Relaxed structures: Fm-3m Cu(111) on Cmcm VB(010)

5 cells of Cu(111) on 3 of VB(010), with [1-21] along [101]; the film is strained by +1.0% and −3.5% in the plane and +1.0% along its normal. The learned potential PET-MAD placed the film on the substrate, for up to three pairs of terminations. DFT then relaxed up to 6 Å on each side of the interface, with the rest of the substrate held and the rest of the film rigid, and the same atoms of each slab alone.

The interface (B18Cu30V18), relaxed in r2SCAN+rVV10:
66
Lattice="2.9552 3.0308 0 -5.9104 3.0308 0 0 0 35.84" pbc="T T F"
B -3.691 3.028 6.628
B -0.736 3.028 6.628
B 2.22 3.028 6.628
V -2.214 1.515 6.978
V 0.741 1.515 6.978
V -2.214 4.546 6.978
V -3.693 3.03 8.735
V -0.738 3.03 8.735
V 2.217 3.03 8.735
B -2.216 1.514 9.357
B 0.739 1.514 9.357
B -2.216 4.545 9.357
B -0.739 1.515 10.386
B -3.694 4.546 10.386
B -0.739 4.546 10.386
V -5.171 3.031 11.06
V -2.216 3.031 11.06
V 0.739 3.031 11.06
V -0.737 1.515 12.693
V -3.695 4.547 12.692
V -0.738 4.545 12.688
B -5.17 3.027 13.364
B -2.216 3.03 13.369
B 0.738 3.035 13.364
B -3.693 3.028 14.395
B -0.738 3.033 14.397
B 2.217 3.031 14.394
V 0.74 1.515 15.037
V -2.216 1.515 15.062
V -2.216 4.547 15.057
V -3.704 3.03 16.683
V -0.727 3.033 16.692
V 2.219 3.029 16.686
B 0.737 1.51 17.231
B -2.172 1.548 17.293
B -2.256 4.519 17.283
Cu -0.496 1.308 18.922
Cu -2.245 3.061 18.9
Cu -4.013 4.816 18.942
Cu -4.669 2.456 19.022
Cu 0.155 3.682 19.046
Cu -3.616 3.516 21.036
Cu -3.049 5.955 21.036
Cu -1.833 1.723 21.061
Cu 0.523 2.303 21.059
Cu -1.255 4.123 21.06
Cu -3.212 2.16 23.12
Cu -0.847 2.766 23.132
Cu 1.517 3.371 23.124
Cu -4.984 3.973 23.117
Cu -2.623 4.585 23.111
Cu -0.428 1.397 25.191
Cu 1.936 2.003 25.191
Cu -4.565 2.61 25.191
Cu -2.201 3.216 25.191
Cu 0.163 3.822 25.191
Cu -1.805 1.83 27.239
Cu 0.559 2.436 27.239
Cu 2.923 3.042 27.239
Cu -3.578 3.648 27.239
Cu -1.214 4.254 27.239
Cu 0.962 1.056 29.284
Cu -3.175 2.269 29.284
Cu -0.811 2.875 29.284
Cu 1.553 3.481 29.284
Cu -2.584 4.693 29.284

The strained slab of Fm-3m Cu(111) alone (Cu30), relaxed in r2SCAN+rVV10:
30
Lattice="2.9552 3.0308 0 -5.9104 3.0308 0 0 0 24" pbc="T T F"
Cu -0.497 1.23 6.829
Cu -4.634 2.443 6.829
Cu -2.27 3.049 6.828
Cu 0.094 3.655 6.829
Cu -4.043 4.867 6.828
Cu -1.856 1.693 8.889
Cu 0.508 2.299 8.888
Cu -3.629 3.512 8.888
Cu -1.265 4.118 8.889
Cu -3.038 5.936 8.889
Cu 0.923 0.948 10.951
Cu -3.214 2.161 10.951
Cu -0.85 2.767 10.951
Cu 1.514 3.373 10.951
Cu -2.623 4.585 10.951
Cu -0.431 1.397 13.025
Cu 1.933 2.003 13.025
Cu -4.569 2.609 13.025
Cu -2.205 3.215 13.025
Cu 0.16 3.821 13.025
Cu -1.809 1.829 15.072
Cu 0.556 2.435 15.072
Cu 2.92 3.041 15.072
Cu -3.582 3.647 15.072
Cu -1.218 4.254 15.072
Cu 0.959 1.056 17.117
Cu -3.179 2.268 17.117
Cu -0.814 2.874 17.117
Cu 1.55 3.48 17.117
Cu -2.587 4.693 17.117

The interface (B18Cu30V18), relaxed in r2SCAN+rVV10:
66
Lattice="2.9552 3.0308 0 -5.9104 3.0308 0 0 0 35.84" pbc="T T F"
V -3.695 3.031 6.609
V -0.74 3.031 6.609
V 2.216 3.031 6.609
B -2.217 1.512 7.176
B 0.739 1.512 7.176
B -2.217 4.543 7.176
B -0.74 1.516 8.182
B -3.695 4.546 8.182
B -0.74 4.546 8.182
V -5.171 3.031 8.864
V -2.216 3.031 8.864
V 0.739 3.031 8.864
V -0.739 1.516 10.502
V -3.694 4.547 10.502
V -0.739 4.547 10.502
B -5.172 3.031 11.168
B -2.216 3.031 11.168
B 0.739 3.031 11.168
B -3.694 3.031 12.174
B -0.739 3.031 12.174
B 2.216 3.031 12.174
V -2.217 1.515 12.847
V 0.739 1.516 12.845
V -2.218 4.545 12.846
V -3.693 3.033 14.495
V -0.741 3.029 14.501
V 2.212 3.028 14.495
B -2.219 1.514 15.172
B 0.734 1.504 15.182
B -2.215 4.556 15.182
B -3.697 4.546 16.132
B -0.744 1.519 16.17
B -0.739 4.541 16.171
V -2.237 3.031 16.8
V 0.754 3.028 16.803
V -5.174 3.031 16.892
Cu -0.962 1.734 18.567
Cu -0.547 4.341 18.553
Cu 1.347 2.409 19.081
Cu -2.856 3.688 19.064
Cu -5.182 3.044 19.262
Cu -2.49 2.209 20.948
Cu -0.154 2.854 20.944
Cu -0.726 0.466 21.126
Cu -1.866 4.648 21.139
Cu -4.228 4.099 21.192
Cu -1.488 3.282 23.115
Cu 0.852 3.917 23.11
Cu 0.276 1.512 23.154
Cu -3.836 2.695 23.156
Cu -3.248 5.145 23.182
Cu -1.06 1.948 25.214
Cu 1.304 2.554 25.214
Cu -5.198 3.16 25.214
Cu -2.834 3.767 25.214
Cu -0.469 4.373 25.214
Cu -0.664 0.562 27.261
Cu -2.438 2.381 27.261
Cu -0.073 2.987 27.261
Cu -4.211 4.199 27.261
Cu -1.846 4.805 27.261
Cu 0.33 1.607 29.307
Cu -3.807 2.82 29.307
Cu -1.443 3.426 29.307
Cu 0.921 4.032 29.307
Cu -3.216 5.244 29.307
